Relaxed surfaces of ZnHfN2 (Pna21)

Miller indices refer to the conventional cell with roughly a = 5.9 Å, b = 6.8 Å, c = 5.4 Å. A slab's termination, or an adsorbate's site, needn't be the most stable one. Unless it was free, the lattice is the bulk crystal's, which may come from another functional.

A (100) slab (8 Hf, 16 N and 8 Zn atoms), relaxed in r2SCAN+rVV10:
32
Lattice="5.2569 0 0 0 6.7671 0 0 0 25.0634" pbc="T T F"
Hf 2.588 0.912 7.444
N 4.53 0.881 7.566
N 4.654 4.28 7.716
Zn 2.78 4.287 8.016
N 2.018 2.504 8.499
Zn 5.21 2.574 8.46
N 2.033 6.074 8.516
Hf 5.186 5.963 8.575
Hf 2.605 2.435 10.501
N 4.644 2.489 10.571
Zn 2.628 5.901 10.6
N 4.652 5.899 10.58
N 2.033 4.142 11.471
Hf 5.224 4.196 11.541
N 2.019 0.798 11.556
Zn 5.232 0.798 11.562
Hf 2.595 0.812 13.523
Zn 2.604 4.182 13.501
N 4.648 4.182 13.508
N 4.661 0.759 13.593
Zn 0 2.518 14.463
N 2.024 2.515 14.483
N 2.015 5.873 14.492
Hf 5.234 5.818 14.563
Hf 2.557 2.58 16.488
N 4.662 2.691 16.548
N 4.646 5.888 16.564
Zn 2.582 5.957 16.603
Zn 0.151 0.903 17.048
N 2.025 0.897 17.347
N 1.901 4.264 17.498
Hf 5.216 4.296 17.62

A (110) slab (12 Hf, 24 N and 12 Zn atoms), relaxed in r2SCAN+rVV10 with the first 16 atoms held:
48
Lattice="5.2569 0 0 0 9.0174 0 0 0 27.7399" pbc="T T F"
N 2.023 1.769 11.973
Zn 5.237 1.796 12.014
Zn 2.609 8.882 12.382
N 4.651 8.909 12.423
N 2.023 4.997 13.101
Zn 5.237 5.034 13.132
Hf 2.597 3.07 13.447
N 4.652 3.098 13.532
N 2.023 8.241 14.252
Hf 5.226 8.322 14.29
Hf 2.597 6.295 14.578
N 4.652 6.376 14.616
N 2.023 2.501 15.336
Hf 5.226 2.529 15.421
Zn 2.609 0.565 15.736
N 4.651 0.603 15.767
N 1.956 6.911 7.574
Zn 0.094 6.726 7.768
N 4.581 5.015 8.049
Zn 2.703 5.262 8.14
N 1.962 1.126 8.671
Hf 2.581 8.242 8.911
Zn 0.073 1.031 8.973
N 4.644 8.211 9.045
N 2.017 4.338 9.809
Hf 5.216 4.376 9.797
Hf 2.587 2.387 10.082
N 4.635 2.425 10.176
N 2.02 7.614 10.862
Hf 5.227 7.598 10.931
Zn 2.613 5.691 11.239
N 4.655 5.685 11.324
N 2.017 5.708 16.471
Zn 5.225 5.721 16.461
Zn 2.612 3.785 16.801
N 4.649 3.824 16.923
N 2.026 0.032 17.635
Zn 5.212 0.019 17.609
Hf 2.572 7.073 17.875
N 4.636 7.066 18.027
N 2.007 3.084 18.796
Hf 5.185 3.223 18.791
N 4.557 1.289 19.086
Hf 2.592 1.176 19.164
N 1.926 6.451 19.705
Zn 2.688 4.656 19.769
Hf 5.198 6.531 19.882
N 4.605 4.67 20.108

A (210) slab (16 Hf, 32 N and 16 Zn atoms), relaxed in r2SCAN+rVV10 with the first 24 atoms held:
64
Lattice="5.2569 0 0 0 14.7883 0 0 0 25.5736" pbc="T T F"
Hf 2.597 11.554 10.901
N 4.652 11.554 10.99
N 2.023 13.494 11.154
Zn 5.237 13.521 11.195
Zn 2.609 2.627 11.643
N 4.651 2.64 11.691
N 2.023 4.566 11.829
Zn 5.237 4.579 11.877
Zn 2.609 8.473 12.325
N 4.651 8.5 12.367
N 2.023 10.44 12.53
Hf 5.226 10.44 12.619
Hf 2.597 14.285 12.954
N 4.652 14.35 13.015
N 2.023 1.45 13.232
Hf 5.226 1.516 13.293
Hf 2.597 5.36 13.628
N 4.652 5.361 13.718
N 2.023 7.301 13.881
Zn 5.237 7.328 13.923
Zn 2.609 11.222 14.371
N 4.651 11.235 14.418
N 2.023 13.161 14.557
Zn 5.237 13.174 14.604
Hf 2.53 11.883 7.494
N 4.512 12.081 7.615
N 1.905 13.741 7.829
Hf 5.158 13.945 7.793
Hf 2.565 2.857 8.131
N 4.559 2.862 8.311
N 1.985 4.68 8.487
Zn 0.056 4.621 8.802
N 4.643 8.901 9.023
N 2.002 10.802 9.049
Zn 5.195 10.749 9.117
Zn 2.765 8.938 9.26
Zn 2.576 14.614 9.606
N 4.637 14.619 9.581
N 2.006 1.805 9.748
Hf 5.2 1.785 9.926
Hf 2.582 5.652 10.2
N 4.629 5.723 10.244
N 2.012 7.611 10.483
Hf 5.202 7.725 10.511
N 4.616 2.239 15.086
Zn 2.605 2.282 15.203
N 2.03 4.23 15.24
Hf 5.229 4.189 15.369
Hf 2.596 8.11 15.714
N 4.663 8.198 15.736
N 2.01 10.087 15.967
Hf 5.224 10.135 16.052
Zn 0.106 0.951 16.349
Hf 2.534 13.982 16.416
N 4.629 13.893 16.524
N 1.985 1.056 16.565
Zn 2.741 5.252 16.888
N 4.616 5.026 17.047
Zn 0.105 6.776 17.009
N 1.987 6.972 17.198
Zn 2.674 11.128 17.48
N 4.601 11.025 17.778
N 1.883 12.819 18.019
Hf 5.173 12.846 18.158

A (001) slab (8 Hf, 16 N and 8 Zn atoms), relaxed in r2SCAN+rVV10 with the first 8 atoms held:
32
Lattice="5.9598 0 0 0 6.7671 0 0 0 25.5147" pbc="T T F"
N 0.48 0.82 12.758
N 3.46 2.563 12.758
N 0.452 4.237 12.757
N 3.431 5.914 12.757
Zn 2.48 0.846 13.343
Zn 5.46 2.537 13.343
Hf 2.418 4.239 13.332
Hf 5.398 5.912 13.332
N 0.467 4.386 7.541
N 3.574 5.835 7.546
N 3.472 2.533 7.788
Hf 5.478 6.033 7.984
Zn 5.291 2.971 8.136
Hf 2.451 4.222 8.079
Zn 2.926 0.779 8.187
N 5.497 6.008 10.021
N 2.507 0.832 10.149
N 5.555 2.557 10.109
N 2.51 4.24 10.159
Hf 0.565 0.879 10.742
Hf 3.543 2.544 10.675
Zn 0.533 4.284 10.705
Zn 3.502 5.921 10.722
N 5.406 2.517 15.249
N 2.48 4.21 15.436
N 5.399 5.892 15.369
N 2.381 0.925 15.565
Zn 0.492 4.183 15.597
Zn 3.366 5.989 15.728
Hf 0.244 0.88 16.203
Hf 3.623 2.393 16.282
N 4.821 1.384 17.516

A (011) slab (12 Hf, 24 N and 12 Zn atoms), relaxed in r2SCAN+rVV10 with the first 18 atoms held:
48
Lattice="5.9598 0 0 0 8.569 0 0 0 27.4543" pbc="T T F"
Zn 0.5 0.127 11.651
Zn 2.48 4.412 11.651
N 5.48 1.842 12.243
N 3.46 6.127 12.243
Zn 3.48 1.463 12.689
Zn 5.46 5.748 12.689
N 2.528 3.165 13.269
N 0.452 7.449 13.269
Hf 0.562 2.814 13.724
Hf 2.418 7.098 13.724
N 3.431 0.204 14.297
N 5.508 4.489 14.297
Hf 3.542 4.135 14.75
Hf 5.398 8.419 14.75
N 0.48 1.526 15.325
N 2.5 5.81 15.325
Zn 2.48 1.187 15.803
Zn 0.5 5.472 15.803
Zn 2.802 7.685 7.798
N 3.446 0.777 8.04
Zn 5.201 0.573 8.763
Zn 3.564 4.705 8.796
N 5.433 4.71 8.768
N 2.48 6.288 8.956
N 0.467 1.895 9.254
Hf 2.393 1.635 9.568
Hf 0.549 5.965 9.723
N 3.318 3.317 10.206
N 5.462 7.685 10.169
Hf 5.411 3.201 10.387
Hf 3.526 7.283 10.566
N 2.525 0.347 11.237
N 0.542 4.729 11.369
N 3.375 2.918 16.325
Zn 5.39 2.824 16.616
N 5.608 7.223 16.559
Zn 3.02 6.785 16.916
N 2.532 8.543 17.559
N 0.58 4.319 17.712
Hf 0.458 0.212 17.825
Hf 2.59 3.787 17.991
N 5.086 1.776 18.299
Hf 5.366 6.034 18.332
N 3.501 5.519 18.412
Hf 3.621 0.691 19.091
Zn 0.448 2.758 19.248
N 5.448 7.826 19.301
N 2.28 2.256 19.414

A (320) slab (24 Hf, 48 N and 24 Zn atoms), relaxed in r2SCAN+rVV10 with the first 64 atoms held:
96
Lattice="5.2569 0 0 0 23.5419 0 0 0 27.0959" pbc="T T F"
Hf 2.597 9.439 10.936
Hf 2.597 15.342 10.926
N 2.023 23.197 10.945
Zn 2.609 3.594 10.984
N 4.651 3.625 11.022
N 2.023 5.571 10.96
Hf 5.226 5.582 11.048
N 4.652 9.511 10.989
N 2.023 11.412 10.986
Hf 5.226 11.484 11.039
N 4.652 15.353 11.015
N 2.023 17.299 10.952
Zn 5.237 17.33 10.991
Zn 2.609 21.25 10.984
N 4.651 21.268 11.03
Zn 5.237 23.216 10.99
Hf 2.597 0.653 12.639
Hf 2.597 18.293 12.649
N 4.652 0.664 12.728
N 2.023 2.61 12.666
Zn 5.237 2.641 12.704
Zn 2.609 6.561 12.698
N 4.651 6.579 12.743
N 2.023 8.509 12.658
Zn 5.237 8.527 12.703
Zn 2.609 12.447 12.697
N 4.651 12.478 12.736
N 2.023 14.424 12.673
N 4.652 18.364 12.702
N 2.023 20.265 12.699
Hf 5.226 14.435 12.762
Hf 5.226 20.337 12.752
Hf 2.597 3.604 14.362
N 4.652 3.676 14.415
N 2.023 5.576 14.412
Hf 2.597 9.506 14.353
N 4.652 9.517 14.441
N 2.023 11.463 14.379
Zn 5.237 11.494 14.417
Zn 2.609 15.414 14.411
N 2.023 17.362 14.371
Zn 5.237 17.38 14.417
Zn 2.609 21.3 14.411
N 4.651 21.331 14.449
N 2.023 23.277 14.386
Hf 5.226 5.648 14.465
N 4.651 15.432 14.456
Hf 5.226 23.288 14.475
Zn 2.609 0.725 16.124
N 2.023 2.673 16.084
Zn 5.237 2.691 16.13
Zn 2.609 6.611 16.124
N 2.023 8.588 16.099
Hf 2.597 12.457 16.075
N 4.652 12.529 16.128
N 2.023 14.43 16.125
Hf 2.597 18.359 16.066
N 2.023 20.316 16.092
Zn 5.237 20.347 16.13
N 4.651 0.744 16.17
N 4.651 6.642 16.162
Hf 5.226 8.599 16.188
Hf 5.226 14.501 16.178
N 4.652 18.37 16.154
Hf 2.544 21.241 7.472
N 4.512 21.275 7.597
N 1.949 23.096 7.662
Zn 0.021 23.009 7.987
Hf 2.576 6.425 9.21
N 2.012 20.297 9.157
Hf 2.537 0.674 9.253
N 4.618 0.818 9.262
N 1.914 2.633 9.313
Hf 5.207 2.761 9.296
N 4.565 6.485 9.338
N 2.003 8.299 9.338
Hf 5.173 20.234 9.302
N 4.659 18.353 9.399
Zn 0.087 8.25 9.633
Zn 2.782 18.507 9.581
Zn 2.707 15.609 17.549
Zn 2.748 9.805 17.623
Zn 0.103 11.326 17.593
N 1.981 11.534 17.701
N 4.61 9.599 17.787
N 4.6 15.479 17.802
N 2.02 17.434 17.817
Hf 2.561 21.41 17.781
N 4.665 21.552 17.782
N 1.901 23.348 17.765
Hf 5.213 17.398 17.944
Hf 5.223 23.459 17.91
Zn 0.112 20.203 19.218
Zn 2.716 18.714 19.306
N 1.977 20.468 19.402
N 4.582 18.507 19.471

A (110) slab (24 Hf, 48 N and 24 Zn atoms), relaxed in r2SCAN+rVV10:
96
Lattice="5.2569 0 0 0 18.0348 0 0 0 28.8682" pbc="T T F"
N 2.036 15.988 7.599
Zn 0.191 15.711 7.813
N 4.649 14.012 8.063
Zn 2.778 14.331 8.166
N 1.958 1.248 8.704
N 1.989 9.723 8.768
Hf 2.587 17.318 8.921
Zn 0.073 1.07 9.04
Hf 2.542 7.886 9.039
Zn 0.053 9.779 9.072
N 4.655 17.291 9.072
N 4.572 7.896 9.16
N 1.908 4.534 9.679
Hf 5.169 4.541 9.696
N 2.044 13.203 9.782
Hf 5.216 13.309 9.776
Hf 2.584 11.262 10.036
Hf 2.53 2.541 10.063
N 4.641 2.661 10.09
N 4.634 11.282 10.095
N 2.019 16.611 10.839
N 2.022 7.535 10.94
Hf 5.224 16.589 10.918
Hf 5.213 7.509 11.066
Zn 2.607 14.668 11.211
Zn 2.584 5.573 11.301
N 4.662 5.551 11.331
N 4.652 14.656 11.269
N 2.019 1.826 11.931
N 2.02 10.771 11.948
Zn 5.245 1.793 12.038
Zn 5.237 10.814 12.019
Zn 2.598 17.894 12.32
Zn 2.605 8.921 12.416
N 4.656 17.936 12.395
N 4.642 8.881 12.454
N 2.022 4.965 13.112
N 2.025 14.039 13.099
Zn 5.236 14.085 13.095
Zn 5.246 4.95 13.192
Hf 2.594 12.122 13.395
Hf 2.598 3.031 13.47
N 4.647 12.117 13.5
N 4.653 3.059 13.568
N 2.022 17.268 14.242
N 2.028 8.243 14.273
Hf 5.233 8.325 14.316
Hf 5.22 17.331 14.275
Hf 2.604 6.291 14.552
N 4.657 6.373 14.596
Hf 2.592 15.32 14.594
N 4.651 15.384 14.626
N 2.024 11.557 15.3
N 2.018 2.5 15.368
Hf 5.226 11.585 15.398
Hf 5.222 2.495 15.473
Zn 2.617 9.667 15.676
Zn 2.608 0.531 15.773
N 4.653 0.577 15.769
N 4.651 9.652 15.756
N 2.013 5.736 16.414
Zn 5.233 5.696 16.452
N 2.028 14.715 16.474
Zn 5.227 14.757 16.548
Zn 2.608 3.802 16.849
Zn 2.617 12.824 16.83
N 4.649 3.845 16.92
N 4.648 12.79 16.937
N 2.034 9.065 17.538
Zn 5.212 9.043 17.568
N 2.024 17.995 17.599
Zn 5.235 17.983 17.657
Hf 2.584 7.107 17.802
N 4.65 7.082 17.928
Hf 2.595 16.063 17.95
N 4.648 16.041 18.029
N 2.006 3.335 18.773
Hf 5.213 3.354 18.832
N 2.013 11.956 18.778
Hf 5.159 12.076 18.805
Hf 2.588 1.308 19.092
N 4.673 1.413 19.086
Hf 2.541 10.076 19.172
N 4.537 10.083 19.189
N 1.944 6.721 19.708
Zn 2.681 4.838 19.796
Hf 5.171 6.73 19.83
Zn 2.701 13.547 19.828
N 2.026 15.36 19.796
Hf 5.216 15.333 19.947
N 4.617 4.894 20.1
N 4.586 13.368 20.165
Zn 0.15 0.286 20.702
N 2.021 0.605 20.806
Zn 2.82 16.94 21.055
N 4.665 16.663 21.269

A (210) slab (32 Hf, 64 N and 32 Zn atoms), relaxed in r2SCAN+rVV10:
128
Lattice="5.2569 0 0 0 29.5766 0 0 0 26.2476" pbc="T T F"
Hf 2.515 18.235 7.538
N 4.494 18.212 7.596
Hf 2.533 27.665 8.132
N 1.93 19.998 8.161
N 4.48 27.776 8.231
Zn 5.236 19.825 8.432
N 1.967 0.031 8.476
N 1.949 4.132 8.711
Hf 5.144 0.068 8.762
Hf 2.538 2.228 8.791
N 4.615 2.172 8.751
N 2.055 10.219 8.785
Zn 0.046 4.207 8.851
N 1.989 16.889 8.942
N 4.675 8.212 9.018
Zn 0.187 9.96 9.015
Hf 5.144 16.807 9.034
Zn 2.783 8.492 9.149
Zn 2.712 14.948 9.128
N 4.626 14.916 9.059
N 4.616 24.378 9.251
Zn 2.73 24.365 9.469
Zn 5.192 26.208 9.532
N 1.999 26.324 9.502
Hf 2.559 20.861 9.893
N 4.615 20.93 9.939
Zn 5.227 13.371 10.139
N 2.01 13.437 10.219
Hf 2.587 11.38 10.257
N 4.662 11.368 10.427
N 2 22.805 10.434
Hf 5.185 22.897 10.445
N 4.631 5.032 10.524
Hf 2.551 5.144 10.483
N 2.057 7.099 10.517
Hf 5.213 7.172 10.553
N 4.827 0.205 10.726
N 2.095 2.017 10.743
Zn 2.797 0.184 10.9
Hf 0.019 2.22 10.885
Zn 2.604 17.648 10.869
N 4.651 17.651 10.869
Zn 5.233 19.523 11.399
N 2.033 19.562 11.377
Hf 2.632 26.631 11.484
N 4.671 26.636 11.58
N 2.015 10.274 12.003
Hf 2.602 14.256 11.992
Hf 5.212 10.257 12.103
N 4.635 14.325 12.134
N 2.072 28.459 12.104
Zn 2.616 8.278 12.216
N 4.675 8.276 12.224
N 2.027 16.235 12.245
Zn 0.029 28.471 12.176
Hf 5.228 16.267 12.266
N 2.003 4.587 12.4
Zn 2.621 23.338 12.439
N 4.663 23.366 12.407
Zn 5.251 4.637 12.601
Zn 2.608 2.719 12.704
N 4.614 2.69 12.698
N 2.041 25.28 12.898
Hf 5.235 25.244 12.98
Hf 2.606 20.133 13.268
N 4.669 20.098 13.349
N 1.985 13.111 13.55
Zn 5.236 13.082 13.543
Zn 2.622 11.163 13.647
N 4.631 11.213 13.847
N 2.035 22.011 13.841
Zn 5.25 22.039 13.808
N 2.047 7.524 14.023
Zn 5.245 7.523 14.032
Hf 2.6 29.11 13.981
N 4.655 29.142 14.003
N 2.007 1.476 14.113
Hf 2.583 5.543 14.145
Zn 2.658 16.906 14.072
N 4.7 16.919 14.143
N 4.644 5.526 14.244
Hf 5.23 1.545 14.256
N 2.043 18.741 14.668
Hf 0.003 18.747 14.764
Zn 2.605 25.854 14.849
N 4.661 25.815 14.871
Zn 0.168 15.617 15.348
Hf 2.648 13.58 15.363
N 2.022 27.726 15.379
Zn 5.232 27.73 15.379
N 4.724 13.784 15.504
N 2.198 15.596 15.522
Hf 2.584 8.629 15.694
N 4.685 8.701 15.73
N 2.002 10.769 15.724
N 2.034 4.433 15.821
Hf 5.179 10.656 15.764
Hf 2.557 22.48 15.803
N 4.628 22.572 15.813
N 4.639 2.363 16.029
Hf 5.216 4.421 15.991
Zn 2.599 2.429 16.108
N 1.987 24.447 16.308
Hf 5.187 24.516 16.355
N 4.627 19.054 16.745
Zn 2.564 19.169 16.716
Zn 0.102 21.012 16.779
N 1.987 20.999 16.997
Zn 0.083 0.853 17.12
Zn 0.155 7.308 17.098
N 1.997 0.884 17.189
Zn 2.815 5.841 17.233
N 2.046 7.589 17.23
Hf 2.515 28.571 17.214
N 4.617 28.488 17.305
Zn 2.674 11.594 17.396
N 4.683 5.581 17.463
N 4.577 11.669 17.536
N 1.986 13.628 17.497
Hf 5.166 13.572 17.457
Hf 2.516 15.733 17.485
N 4.596 15.77 17.771
Zn 2.608 25.552 17.816
N 1.852 17.601 18.017
Hf 5.161 17.713 18.115
N 4.558 25.379 18.086
Hf 5.143 27.143 18.71
N 1.865 27.166 18.652
